Relaxed crystal structures

LuCuOSe (P4/nmm), relaxed in HSE06:
{"group": "P4/nmm", "origin": 2, "cell": {"a": 3.823, "c": 8.775}, "sites": [["Cu", "2a", 0.75, 0.25, 0], ["Lu", "2c", 0.25, 0.25, 0.3766], ["O", "2b", 0.75, 0.25, 0.5], ["Se", "2c", 0.25, 0.25, 0.8132]]}

LuZnBiO (P4/nmm), relaxed in HSE06:
{"group": "P4/nmm", "origin": 2, "cell": {"a": 4.07, "c": 9.586}, "sites": [["Zn", "2a", 0.75, 0.25, 0], ["Lu", "2c", 0.25, 0.25, 0.3992], ["O", "2b", 0.75, 0.25, 0.5], ["Bi", "2c", 0.25, 0.25, 0.8029]]}

LuZnON (P4/nmm), relaxed in HSE06:
{"group": "P4/nmm", "origin": 2, "cell": {"a": 3.638, "c": 7.679}, "sites": [["Zn", "2a", 0.75, 0.25, 0], ["Lu", "2c", 0.25, 0.25, 0.352], ["O", "2b", 0.75, 0.25, 0.5], ["N", "2c", 0.25, 0.25, 0.8562]]}

HfCuPO (P4/nmm), relaxed in HSE06:
{"group": "P4/nmm", "origin": 2, "cell": {"a": 3.554, "c": 8.253}, "sites": [["Cu", "2a", 0.75, 0.25, 0], ["Hf", "2c", 0.25, 0.25, 0.3499], ["O", "2b", 0.75, 0.25, 0.5], ["P", "2c", 0.25, 0.25, 0.8027]]}

HfZnGeO (P4/nmm), relaxed in HSE06:
{"group": "P4/nmm", "origin": 2, "cell": {"a": 3.691, "c": 8.641}, "sites": [["Zn", "2a", 0.75, 0.25, 0], ["Hf", "2c", 0.25, 0.25, 0.3631], ["O", "2b", 0.75, 0.25, 0.5], ["Ge", "2c", 0.25, 0.25, 0.7933]]}
